Relaxed point defects in Nb3Zr13N16 (Pm-3m)

Each is one defect in a periodic cell, named by the atoms that it adds and removes. Nearby atoms may have rearranged, and its site needn't be the most stable one. Unless it was free, the lattice is the bulk crystal's, which may come from another functional.

One N vacancy (N31Nb6Zr26), relaxed in r2SCAN:
63
Lattice="9.1088 0 0 0 9.1088 0 0 0 9.1088" pbc="T T T"
Nb 2.122 0 0
N 4.554 0 0
Nb 6.987 0 0
Nb 0 2.122 0
Zr 4.554 2.248 0
N 2.26 2.26 0
N 6.849 2.26 0
N 0 4.554 0
Zr 2.248 4.554 0
N 4.554 4.554 0
Zr 6.861 4.554 0
N 2.26 6.849 0
N 6.849 6.849 0
Zr 4.554 6.861 0
Nb 0 6.987 0
Nb 0 0 2.122
Zr 4.554 0 2.248
Zr 2.25 2.25 2.25
Zr 6.859 2.25 2.25
Zr 0 4.554 2.248
Zr 2.25 6.859 2.25
Zr 6.859 6.859 2.25
N 2.26 0 2.26
N 6.849 0 2.26
N 0 2.26 2.26
N 4.554 2.274 2.274
N 2.274 4.554 2.274
Zr 4.554 4.554 2.264
N 6.835 4.554 2.274
N 0 6.849 2.26
N 4.554 6.835 2.274
N 0 0 4.554
Zr 2.248 0 4.554
N 4.554 0 4.554
Zr 6.861 0 4.554
Zr 0 2.248 4.554
N 2.274 2.274 4.554
Zr 4.554 2.264 4.554
N 6.835 2.274 4.554
N 0 4.554 4.554
Zr 2.264 4.554 4.554
N 4.554 4.554 4.554
Zr 6.845 4.554 4.554
N 2.274 6.835 4.554
Zr 4.554 6.845 4.554
N 6.835 6.835 4.554
Zr 0 6.861 4.554
N 2.26 0 6.849
N 6.849 0 6.849
N 0 2.26 6.849
N 4.554 2.274 6.835
N 2.274 4.554 6.835
Zr 4.554 4.554 6.845
N 6.835 4.554 6.835
N 0 6.849 6.849
N 4.554 6.835 6.835
Zr 4.554 0 6.861
Zr 2.25 2.25 6.859
Zr 6.859 2.25 6.859
Zr 0 4.554 6.861
Zr 2.25 6.859 6.859
Zr 6.859 6.859 6.859
Nb 0 0 6.987
